Relaxed surfaces of InN (P63mc)

Miller indices refer to the conventional cell with roughly a = 3.5 Å, c = 5.7 Å. A slab's termination, or an adsorbate's site, needn't be the most stable one. Unless it was free, the lattice is the bulk crystal's, which may come from another functional.

A (30-32) slab (44 In and 44 N atoms), relaxed in r2SCAN with the first 32 atoms held:
88
Lattice="7.0951 0 0 0 18.2328 0 0 0 24.946" pbc="T T F"
N 0 9.423 11.027
N 3.548 9.423 11.027
N 1.774 12.462 11.027
N 5.321 12.462 11.027
In 1.774 0.956 11.259
In 5.321 0.956 11.259
In 0 3.995 11.259
In 3.548 3.995 11.259
N 1.774 3 11.991
N 5.321 3 11.991
N 0 6.039 11.991
N 3.548 6.039 11.991
In 0 12.766 12.224
In 3.548 12.766 12.224
In 1.774 15.805 12.224
In 5.321 15.805 12.224
N 0 14.81 12.955
N 3.548 14.81 12.955
N 1.774 17.849 12.955
N 5.321 17.849 12.955
In 1.774 6.344 13.188
In 5.321 6.344 13.188
In 0 9.383 13.188
In 3.548 9.383 13.188
N 1.774 8.387 13.919
N 5.321 8.387 13.919
N 0 11.426 13.919
N 3.548 11.426 13.919
In 1.774 2.96 14.152
In 5.321 2.96 14.152
In 0 18.154 14.152
In 3.548 18.154 14.152
In 1.772 8.181 7.224
In 5.315 8.306 7.17
N 1.774 2.621 7.38
N 5.322 0.865 7.649
In 0.017 11.437 7.727
In 3.529 11.438 7.728
N 1.773 10.283 8.1
N 5.32 10.349 8.082
In 3.598 1.932 8.179
In 7.045 1.932 8.179
N 0.007 13.428 8.18
N 3.54 13.429 8.18
In 1.773 4.61 8.35
In 5.321 5.136 8.713
N 1.769 6.845 9.002
N 3.667 3.993 9.128
N 6.976 3.993 9.128
N 5.317 7.197 9.108
In 1.773 13.835 9.243
In 5.321 13.793 9.233
In 3.595 16.932 9.47
In 7.048 16.933 9.469
N 5.322 15.832 10.002
N 1.774 15.903 9.95
N 0.027 0.688 10.096
N 3.521 0.687 10.096
In 0.057 7.365 10.251
In 3.48 7.365 10.251
In 1.774 10.42 10.325
In 5.321 10.397 10.306
N 1.61 5.012 14.815
N 3.558 1.946 14.879
N 0.022 1.973 14.879
In 1.776 12.053 14.927
In 5.321 12.064 14.917
N 5.112 4.977 15.013
In 0.024 14.831 15.23
In 3.575 14.85 15.244
N 1.801 13.869 15.83
N 5.344 13.871 15.844
N 0.096 16.874 15.923
In 5.153 7.829 16.019
In 1.672 7.962 16.039
N 3.614 16.904 15.963
In 6.985 5.254 16.067
In 3.207 5.113 16.277
N 3.395 7.187 16.848
N 6.982 7.25 16.772
In 5.433 17.621 16.844
In 1.835 17.675 16.995
In 3.692 2.093 17.105
In 0.338 2.23 17.057
N 2.153 3.488 17.402
N 5.56 1.3 17.679
N 5.197 10.53 17.753
N 5.201 10.743 18.826

A (10-13) slab (28 In and 28 N atoms), relaxed in r2SCAN with the first 22 atoms held:
56
Lattice="7.0951 0 0 1.7738 10.8486 0 0 0 25.6833" pbc="T T F"
In 1.774 5.391 11.538
In 5.321 5.391 11.538
N 3.548 9.146 11.761
N 7.095 9.146 11.761
In 1.774 10.38 11.808
In 5.321 10.38 11.808
N 1.774 3.286 12.031
N 5.321 3.286 12.031
In 3.548 2.78 13.158
In 7.095 2.78 13.158
N 1.774 6.536 13.382
N 5.321 6.536 13.382
In 3.548 7.77 13.428
In 7.095 7.77 13.428
N 3.548 0.676 13.652
N 7.095 0.676 13.652
In 1.774 0.17 14.779
In 5.321 0.17 14.779
N 3.548 3.925 15.002
N 7.095 3.925 15.002
In 1.774 5.16 15.049
In 5.321 5.16 15.049
N 1.776 0.596 7.316
In 2.024 10.525 8.376
In 5.073 10.525 8.377
N 5.326 3.527 8.496
N 1.769 3.595 8.553
In 3.569 4.55 8.745
In 7.073 4.571 8.762
N 1.76 8.539 8.835
N 5.336 8.538 8.835
In 3.548 8.003 9.848
In 7.096 8.042 9.853
N 3.565 0.93 10.149
N 7.079 0.927 10.148
In 1.773 2.139 10.132
In 5.323 2.142 10.155
N 3.549 5.919 10.41
N 7.094 5.935 10.421
N 3.547 8.897 15.312
N 7.094 8.908 15.299
In 1.761 8.39 16.458
In 5.332 8.385 16.457
N 1.769 1.345 16.638
N 5.326 1.347 16.647
In 7.097 2.525 16.675
In 3.546 2.574 16.774
N 1.743 6.289 16.952
N 5.356 6.284 16.956
In 7.103 5.283 17.801
In 3.55 5.556 17.837
In 3.549 10.586 18.077
In 7.094 10.585 18.089
N 1.775 9.571 18.273
N 5.32 9.571 18.264
N 3.496 3.665 18.591

A (0001) slab (6 In and 6 N atoms), relaxed in r2SCAN with the first 4 atoms held:
12
Lattice="3.5476 0 0 -1.7738 3.0723 0 0 0 29.3356" pbc="T T F"
N 1.774 1.024 12.892
In 0 2.048 13.582
N 0 2.048 15.753
In 1.774 1.024 16.443
N 1.774 1.024 7.47
In 0 2.048 7.836
N 0 2.048 10.092
In 1.774 1.024 10.688
N 1.774 1.024 18.651
In 0 2.048 19.288
N 0 2.048 21.531
In 1.774 1.024 22.162

A (10-13) slab (14 In and 14 N atoms), relaxed in r2SCAN with the first 12 atoms held:
28
Lattice="3.5476 0 0 1.7738 10.8486 0 0 0 24.5566" pbc="T T F"
In 1.774 5.391 10.411
N 3.548 9.146 10.635
In 1.774 10.38 10.681
N 1.774 3.286 10.905
In 3.548 2.78 12.031
N 1.774 6.536 12.255
In 3.548 7.77 12.301
N 3.548 0.676 12.525
In 1.774 0.17 13.652
N 3.548 3.925 13.876
In 1.774 5.16 13.922
N 3.548 8.915 14.146
In 1.774 10.494 7.269
N 1.774 3.532 7.35
In 3.548 4.548 7.622
N 1.774 8.487 7.674
In 3.548 8.005 8.74
N 3.548 0.932 8.985
In 1.774 2.175 9.022
N 3.548 5.913 9.281
In 1.774 8.442 15.315
N 1.774 1.331 15.481
In 3.548 2.547 15.635
N 1.774 6.344 15.805
In 3.548 5.558 16.716
In 3.548 10.631 16.975
N 1.774 9.601 17.132
N 3.548 3.656 17.445
